Relaxed surfaces of AcRh6GaGe3 (P-6m2)

Miller indices refer to the conventional cell with roughly a = 7.2 Å, c = 3.9 Å. A slab's termination, or an adsorbate's site, needn't be the most stable one. Unless it was free, the lattice is the bulk crystal's, which may come from another functional.

A (20-21) slab (3 Ac, 3 Ga, 9 Ge and 18 Rh atoms), relaxed in RPBE with the first 11 atoms held:
33
Lattice="7.3148 0 0 3.6574 10.1668 0 0 0 22.3512" pbc="T T F"
Ga 7.315 5.741 10.377
Rh 7.315 3.141 10.45
Rh 3.657 0.274 10.859
Rh 5.863 7.819 10.96
Rh 8.767 7.819 10.96
Ac 0 0 11.203
Ge 2.225 2.355 11.437
Ge 5.09 2.355 11.437
Rh 2.209 4.946 11.375
Rh 5.105 4.946 11.375
Ge 3.657 7.011 11.974
Ga 7.315 2.61 7.887
Rh 7.315 0.029 8.203
Rh 7.315 7.411 8.534
Rh 5.895 4.679 8.552
Rh 8.734 4.679 8.552
Ac 3.657 6.958 8.694
Ge 5.93 9.46 8.908
Ge 8.7 9.46 8.908
Rh 2.162 1.834 9.031
Rh 5.152 1.834 9.031
Ge 3.657 3.834 9.265
Rh 7.315 6.268 12.949
Ga 7.315 8.919 12.954
Rh 3.657 3.391 13.325
Rh 2.154 0.835 13.424
Rh 5.161 0.835 13.424
Ac 7.315 3.186 13.666
Rh 5.077 8.071 13.677
Rh 9.553 8.071 13.677
Ge 2.238 5.556 13.862
Ge 5.077 5.556 13.862
Ge 3.657 9.999 14.401

A (20-21) slab (3 Ac, 3 Ga, 9 Ge and 18 Rh atoms), relaxed in RPBE with the first 17 atoms held:
33
Lattice="7.3148 0 0 3.6574 10.1668 0 0 0 22.3512" pbc="T T F"
Ga 7.315 2.61 6.637
Rh 7.315 0.029 6.953
Rh 5.895 4.679 7.302
Rh 8.734 4.679 7.302
Rh 7.315 7.411 7.284
Ac 3.657 6.958 7.444
Ge 5.93 9.46 7.658
Ge 8.7 9.46 7.658
Rh 2.162 1.834 7.781
Rh 5.152 1.834 7.781
Ge 3.657 3.834 8.015
Ga 7.315 5.741 9.127
Rh 7.315 3.141 9.2
Rh 3.657 0.274 9.609
Rh 5.863 7.819 9.71
Rh 8.767 7.819 9.71
Ac 0 0 9.953
Rh 2.218 4.892 10.067
Rh 5.097 4.892 10.067
Ge 2.212 2.371 10.213
Ge 5.103 2.371 10.213
Ge 3.657 6.941 10.614
Rh 7.315 6.254 11.682
Ga 7.315 8.905 11.709
Rh 3.657 3.394 12.081
Rh 2.15 0.817 12.176
Rh 5.165 0.817 12.176
Ac 7.315 3.166 12.446
Rh 5.058 8.037 12.373
Rh 9.571 8.037 12.373
Ge 2.245 5.539 12.571
Ge 5.07 5.539 12.571
Ge 3.657 9.966 13.145

A (20-21) slab (3 Ac, 3 Ga, 9 Ge and 18 Rh atoms), relaxed in RPBE with the first 17 atoms held:
33
Lattice="7.3148 0 0 3.6574 10.1668 0 0 0 22.3512" pbc="T T F"
Ge 3.657 9.999 6.7
Ge 2.238 5.556 7.239
Ge 5.077 5.556 7.239
Ac 7.315 3.186 7.435
Rh 5.077 8.071 7.425
Rh 9.553 8.071 7.425
Rh 2.154 0.835 7.677
Rh 5.161 0.835 7.677
Rh 3.657 3.391 7.776
Ga 7.315 8.919 8.147
Rh 7.315 6.268 8.152
Ge 3.657 7.011 9.127
Ge 2.225 2.355 9.664
Ge 5.09 2.355 9.664
Rh 2.209 4.946 9.726
Rh 5.105 4.946 9.726
Ac 0 0 9.898
Rh 3.657 0.236 10.215
Rh 5.856 7.854 10.175
Rh 8.773 7.854 10.175
Rh 7.315 3.194 10.553
Ga 7.315 5.767 10.644
Ge 3.657 3.849 11.83
Rh 2.164 1.845 12.05
Rh 5.151 1.845 12.05
Ge 5.935 9.477 12.214
Ge 8.695 9.477 12.214
Ac 3.657 6.976 12.416
Rh 5.905 4.714 12.502
Rh 8.724 4.714 12.502
Rh 7.315 7.4 12.55
Rh 7.315 0.052 12.898
Ga 7.315 2.637 13.145

A (20-21) slab with N added as an adsorbate (3 Ac, 3 Ga, 9 Ge, 1 N and 18 Rh atoms), relaxed in RPBE with the first 17 atoms held:
34
Lattice="7.3148 0 0 3.6574 10.1668 0 0 0 22.3512" pbc="T T F"
Ge 3.657 9.999 6.7
Ge 2.238 5.556 7.239
Ge 5.077 5.556 7.239
Ac 7.315 3.186 7.435
Rh 5.077 8.071 7.425
Rh 9.553 8.071 7.425
Rh 2.154 0.835 7.677
Rh 5.161 0.835 7.677
Rh 3.657 3.391 7.776
Ga 7.315 8.919 8.147
Rh 7.315 6.268 8.152
Ge 3.657 7.011 9.127
Ge 2.225 2.355 9.664
Ge 5.09 2.355 9.664
Rh 2.209 4.946 9.726
Rh 5.105 4.946 9.726
Ac 0 0 9.898
Rh 3.657 0.247 10.21
Rh 5.878 7.855 10.183
Rh 8.751 7.855 10.184
Rh 7.315 3.168 10.551
Ga 7.315 5.717 10.58
Ge 3.657 3.875 11.878
Rh 2.18 1.864 12.057
Rh 5.134 1.864 12.058
Ge 5.964 9.482 12.21
Ge 8.666 9.481 12.21
Ac 3.658 7.031 12.402
Rh 5.968 4.724 12.63
Rh 8.662 4.724 12.63
Rh 7.315 7.279 12.58
Rh 3.657 10.128 12.88
Ga 7.314 2.49 13.07
N 7.316 5.716 13.621

A (20-21) slab with O added as an adsorbate (3 Ac, 3 Ga, 9 Ge, 1 O and 18 Rh atoms), relaxed in RPBE with the first 17 atoms held:
34
Lattice="7.3148 0 0 3.6574 10.1668 0 0 0 22.3512" pbc="T T F"
Ge 3.657 9.999 6.7
Ge 2.238 5.556 7.239
Ge 5.077 5.556 7.239
Ac 7.315 3.186 7.435
Rh 5.077 8.071 7.425
Rh 9.553 8.071 7.425
Rh 2.154 0.835 7.677
Rh 5.161 0.835 7.677
Rh 3.657 3.391 7.776
Ga 7.315 8.919 8.147
Rh 7.315 6.268 8.152
Ge 3.657 7.011 9.127
Ge 2.225 2.355 9.664
Ge 5.09 2.355 9.664
Rh 2.209 4.946 9.726
Rh 5.105 4.946 9.726
Ac 0 0 9.898
Rh 3.652 0.241 10.207
Rh 8.736 7.846 10.187
Rh 5.859 7.85 10.159
Rh 7.319 3.186 10.562
Ga 7.322 5.749 10.662
Ge 3.702 3.866 11.781
Rh 5.151 1.839 12.034
Rh 2.188 1.86 12.044
Ge 8.655 9.419 12.2
Ge 5.909 9.52 12.166
Rh 8.782 4.645 12.487
Rh 5.932 4.653 12.6
Ac 3.651 7.008 12.631
Rh 7.133 7.371 12.601
Rh 7.281 0.02 12.87
Ga 7.326 2.577 13.14
O 5.729 6.369 13.657
